Relaxed surfaces of NAs7P24Ga32 (P-43m)

Miller indices refer to the conventional cell with roughly a = 10.9 Å. A slab's termination, or an adsorbate's site, needn't be the most stable one. Unless it was free, the lattice is the bulk crystal's, which may come from another functional.

A (110) slab (14 As, 64 Ga, 2 N and 48 P atoms), relaxed in r2SCAN with the first 63 atoms held:
128
Lattice="10.9338 0 0 0 15.4627 0 0 0 27.6411" pbc="T T F"
As 0 0 10.929
As 5.467 0 10.929
Ga 4.077 1.965 10.929
Ga 9.549 2.011 10.929
P 5.469 3.873 10.929
P 0.002 3.959 10.929
Ga 4.068 5.765 10.929
Ga 9.748 6.055 10.929
N 0 7.731 10.929
As 5.467 7.731 10.929
Ga 9.748 9.408 10.929
Ga 4.068 9.698 10.929
P 0.002 11.504 10.929
P 5.469 11.59 10.929
Ga 4.077 13.497 10.929
Ga 9.549 13.452 10.929
Ga 1.186 7.731 12.606
Ga 1.39 3.871 12.823
Ga 6.889 3.892 12.81
P 2.667 5.844 12.814
P 8.266 5.846 12.816
P 2.667 9.619 12.814
P 8.266 9.616 12.816
Ga 1.39 11.591 12.823
Ga 6.889 11.571 12.81
Ga 1.385 0 12.94
Ga 6.857 0 12.894
P 2.729 1.934 12.867
P 8.205 1.938 12.864
Ga 6.865 7.731 12.895
P 2.729 13.528 12.867
P 8.205 13.525 12.864
P 10.932 7.731 14.701
P 5.464 0 14.802
Ga 4.045 1.881 14.821
Ga 9.543 1.894 14.8
As 0 3.866 14.795
As 5.467 3.866 14.795
Ga 9.543 5.838 14.789
Ga 4.045 5.85 14.768
P 5.464 7.731 14.788
Ga 4.045 9.613 14.768
Ga 9.543 9.625 14.789
As 0 11.597 14.795
As 5.467 11.597 14.795
Ga 4.045 13.581 14.821
Ga 9.543 13.569 14.8
P 10.932 0 14.888
Ga 1.385 7.731 16.65
Ga 6.865 0 16.694
P 2.729 5.797 16.722
P 8.205 5.793 16.726
Ga 6.857 7.731 16.695
P 2.729 9.666 16.722
P 8.205 9.669 16.726
P 2.667 1.887 16.775
P 8.266 1.885 16.773
Ga 6.889 3.839 16.779
Ga 1.39 3.86 16.767
Ga 1.39 11.603 16.767
Ga 6.889 11.623 16.779
P 2.667 13.575 16.775
P 8.266 13.578 16.773
As 0.177 3.871 6.729
As 0.177 11.592 6.729
As 5.608 3.934 6.811
As 5.608 11.529 6.811
P 0.121 0 6.868
P 5.595 0 6.871
P 5.542 7.731 6.88
P 0.186 7.731 7.068
Ga 4.473 1.927 7.489
Ga 9.922 1.923 7.46
Ga 9.921 5.81 7.477
Ga 4.365 5.866 7.531
Ga 4.365 9.596 7.531
Ga 9.921 9.653 7.477
Ga 4.473 13.536 7.489
Ga 9.922 13.54 7.46
Ga 1.373 0 8.887
Ga 6.846 0 8.892
Ga 1.324 3.871 8.937
Ga 6.832 7.731 8.876
Ga 1.324 11.592 8.937
P 2.705 1.948 8.996
P 8.179 1.959 8.995
Ga 6.834 3.909 8.969
Ga 6.834 11.553 8.969
P 2.705 13.514 8.996
P 8.179 13.504 8.995
P 2.621 5.833 9.074
P 8.234 5.842 9.053
P 2.621 9.629 9.074
P 8.234 9.62 9.053
Ga 1.16 7.731 9.243
Ga 1.191 0 16.899
N 10.916 0 18.548
P 10.893 3.783 18.632
As 10.912 7.731 18.647
P 10.893 11.68 18.632
As 5.447 0 18.709
Ga 9.745 1.673 18.668
P 5.452 3.828 18.701
Ga 4.059 5.745 18.731
Ga 9.516 5.72 18.712
As 5.456 7.731 18.698
Ga 4.059 9.718 18.731
Ga 9.516 9.743 18.712
P 5.452 11.634 18.701
Ga 9.745 13.79 18.668
Ga 4.001 1.948 18.758
Ga 4.001 13.515 18.758
Ga 1.415 0 19.893
Ga 7.309 0 20.214
Ga 7.286 3.814 20.153
Ga 1.671 3.871 20.174
Ga 1.801 7.731 20.216
Ga 7.288 7.731 20.241
Ga 1.671 11.592 20.174
Ga 7.286 11.649 20.153
P 2.627 1.84 20.696
P 8.511 1.893 20.707
P 2.627 13.622 20.696
P 8.511 13.57 20.707
P 2.869 5.753 20.791
P 8.382 5.755 20.793
P 2.869 9.71 20.791
P 8.382 9.708 20.793

A (110) slab (14 As, 64 Ga, 2 N and 48 P atoms), relaxed in r2SCAN with the first 61 atoms held:
128
Lattice="10.9338 0 0 0 15.4627 0 0 0 27.7261" pbc="T T F"
P 5.464 0 10.843
Ga 9.543 1.894 10.841
As 0 3.866 10.836
As 5.467 3.866 10.836
Ga 9.543 5.838 10.83
P 5.464 7.731 10.829
Ga 9.543 9.625 10.83
As 0 11.597 10.836
As 5.467 11.597 10.836
Ga 9.543 13.569 10.841
P 10.932 0 10.929
Ga 4.045 1.881 10.862
Ga 4.045 13.581 10.862
Ga 6.865 0 12.735
Ga 1.385 7.731 12.691
Ga 6.857 7.731 12.736
P 2.667 1.887 12.816
P 8.266 1.885 12.814
Ga 6.889 3.839 12.82
Ga 1.39 3.86 12.808
P 2.729 5.797 12.763
P 8.205 5.793 12.767
P 2.729 9.666 12.763
P 8.205 9.669 12.767
Ga 1.39 11.603 12.808
Ga 6.889 11.623 12.82
P 2.667 13.575 12.816
P 8.266 13.578 12.814
Ga 1.186 0 13.025
N 0 0 14.701
As 5.467 0 14.701
Ga 9.748 1.677 14.701
Ga 4.068 1.966 14.701
P 0.002 3.772 14.701
P 5.469 3.859 14.701
Ga 9.549 5.721 14.701
Ga 4.077 5.766 14.701
As 0 7.731 14.701
As 5.467 7.731 14.701
Ga 4.077 9.697 14.701
Ga 9.549 9.742 14.701
P 5.469 11.604 14.701
P 0.002 11.69 14.701
Ga 4.068 13.496 14.701
Ga 9.748 13.786 14.701
Ga 1.186 0 16.378
P 2.667 1.887 16.586
P 8.266 1.885 16.589
Ga 6.889 3.839 16.583
Ga 1.39 3.86 16.595
P 2.729 5.797 16.639
P 8.205 5.793 16.636
P 2.729 9.666 16.639
P 8.205 9.669 16.636
Ga 1.39 11.603 16.595
Ga 6.889 11.623 16.583
P 2.667 13.575 16.586
P 8.266 13.578 16.589
Ga 6.865 0 16.668
Ga 1.385 7.731 16.712
Ga 6.857 7.731 16.667
As 5.629 0 6.638
As 5.644 7.731 6.626
As 0.178 0 6.715
P 5.584 3.857 6.757
P 0.132 4.028 6.782
P 0.132 11.435 6.782
P 5.584 11.606 6.757
Ga 4.456 5.779 7.35
Ga 4.456 9.684 7.35
Ga 4.442 1.946 7.376
Ga 9.929 2.042 7.355
N 10.845 7.731 7.443
Ga 9.929 13.421 7.355
Ga 4.442 13.517 7.376
Ga 10.037 6.032 7.489
Ga 10.037 9.431 7.489
Ga 6.8 0 8.824
Ga 1.375 3.884 8.797
Ga 6.838 3.871 8.775
Ga 1.297 7.731 8.783
Ga 6.778 7.731 8.838
Ga 1.375 11.579 8.797
Ga 6.838 11.591 8.775
Ga 1.329 0 8.91
P 2.699 1.926 8.914
P 8.181 1.933 8.897
P 2.706 5.827 8.878
P 8.171 5.833 8.887
P 2.706 9.636 8.878
P 8.171 9.63 8.887
P 2.699 13.537 8.914
P 8.181 13.529 8.897
Ga 4.064 5.843 10.845
P 0.012 7.731 10.807
Ga 4.064 9.62 10.845
P 10.893 0 18.431
P 5.432 0 18.558
Ga 3.99 1.857 18.602
Ga 9.499 1.883 18.625
As 5.435 3.821 18.559
As 10.909 3.861 18.594
Ga 4.053 5.821 18.625
Ga 9.502 5.83 18.648
P 5.435 7.731 18.564
P 10.899 7.731 18.61
Ga 4.053 9.642 18.625
Ga 9.502 9.632 18.648
As 5.435 11.642 18.559
As 10.909 11.602 18.594
Ga 3.99 13.606 18.602
Ga 9.499 13.58 18.625
Ga 1.677 0 20.018
Ga 7.154 0 20.117
Ga 7.24 3.843 20.142
Ga 1.793 3.864 20.146
Ga 1.724 7.731 20.132
Ga 7.153 7.731 20.122
Ga 1.793 11.598 20.146
Ga 7.24 11.62 20.142
P 2.856 1.879 20.687
P 8.35 1.891 20.703
P 2.905 5.818 20.706
P 8.318 5.817 20.708
P 2.905 9.644 20.706
P 8.318 9.646 20.708
P 2.856 13.584 20.687
P 8.35 13.571 20.703
